Relaxed structures from a DFT study of the aqueous cleavage of the Si-C bond of Si(OH)3-CH2SiH3 (a cluster model of SiC or SiCO) by NH2O⁻; 3 further explicit waters

They can include metastable forms and fragments. Learned potentials proposed many of the starting structures.

The reactants' complex (1 C, 16 H, 1 N, 7 O and 2 Si atoms, charge -1, singlet), relaxed in B3LYP-D4 in a continuum of water:
27
pbc="F F F"
O 1.246 0.775 1.716
Si 0.565 -0.335 0.679
O -0.497 0.405 -0.278
O 1.803 -1.053 -0.168
C -0.181 -1.72 1.687
Si -0.683 -3.268 0.771
O -0.927 2.93 0.229
N 0.008 3.201 1.273
O 2.77 0.499 -2.25
O 0.131 0.918 -2.76
O -3.055 -0.259 -0.351
H 0.858 1.695 1.634
H 1.844 0.718 -2.532
H 2.234 -0.501 -0.864
H -1.07 -1.321 2.205
H 0.535 -2.016 2.475
H -1.549 -2.962 -0.4
H 0.505 -4.01 0.269
H -1.446 -4.199 1.649
H 0.602 3.966 0.937
H -3.083 -1.2 -0.579
H 3.154 1.343 -1.968
H -0.534 3.586 2.053
H -0.226 0.208 -3.313
H -0.144 0.685 -1.814
H -0.784 1.952 0.017
H -2.076 -0.039 -0.315

The products' complex (1 C, 16 H, 1 N, 7 O and 2 Si atoms, charge -1, singlet), relaxed in B3LYP-D4 in a continuum of water:
27
pbc="F F F"
O -0.721 3.079 -0.384
Si 0.42 2.553 0.696
O 0.869 3.876 1.576
O 1.654 1.811 0.048
C 0.263 -2.703 -0.247
Si -1.569 -3.056 -0.355
O -0.373 1.598 1.846
N -0.94 0.386 1.311
O 2.624 -0.302 1.32
O 1.256 0.492 -2.197
O -1.448 0.582 -1.47
H -1.1 2.359 -0.935
H 0.163 4.421 1.955
H 0.476 -1.672 -0.566
H 0.616 -2.83 0.789
H 0.832 -3.391 -0.892
H -2.345 -2.154 0.537
H -1.863 -4.457 0.055
H -2.073 -2.876 -1.743
H -0.313 -0.366 1.613
H -1.807 0.255 1.84
H 2.08 -1.043 1.018
H 2.246 0.498 0.846
H 1.48 1.082 -2.931
H 1.447 1.025 -1.363
H -0.554 0.449 -1.861
H -1.316 0.385 -0.506

An intermediate (1 C, 16 H, 1 N, 7 O and 2 Si atoms, charge -1, singlet), relaxed in B3LYP-D4 in a continuum of water:
27
pbc="F F F"
O 1.128 -0.075 1.484
Si 0.357 -0.841 0.165
O -0.12 -2.441 0.432
O 1.896 -1.409 -0.541
C -0.016 0.164 -1.389
Si -0.967 -0.785 -2.678
O -1.259 -0.254 0.828
N -1.803 -1.005 1.916
O 3.809 0.46 -0.905
O 0.516 2.594 1.933
O -2.109 2.239 0.936
H 2.091 -0.172 1.457
H -0.888 -2.425 1.045
H 2.259 -2.18 -0.084
H 0.924 0.502 -1.854
H -0.611 1.059 -1.142
H -2.292 -1.232 -2.168
H -0.232 -1.999 -3.126
H -1.226 0.038 -3.894
H -1.504 -0.542 2.782
H -2.816 -0.869 1.863
H 3.101 -0.229 -0.776
H 3.425 1.272 -0.542
H 0.762 1.651 1.789
H -0.405 2.635 1.6
H -2.22 2.557 0.028
H -1.802 1.287 0.841
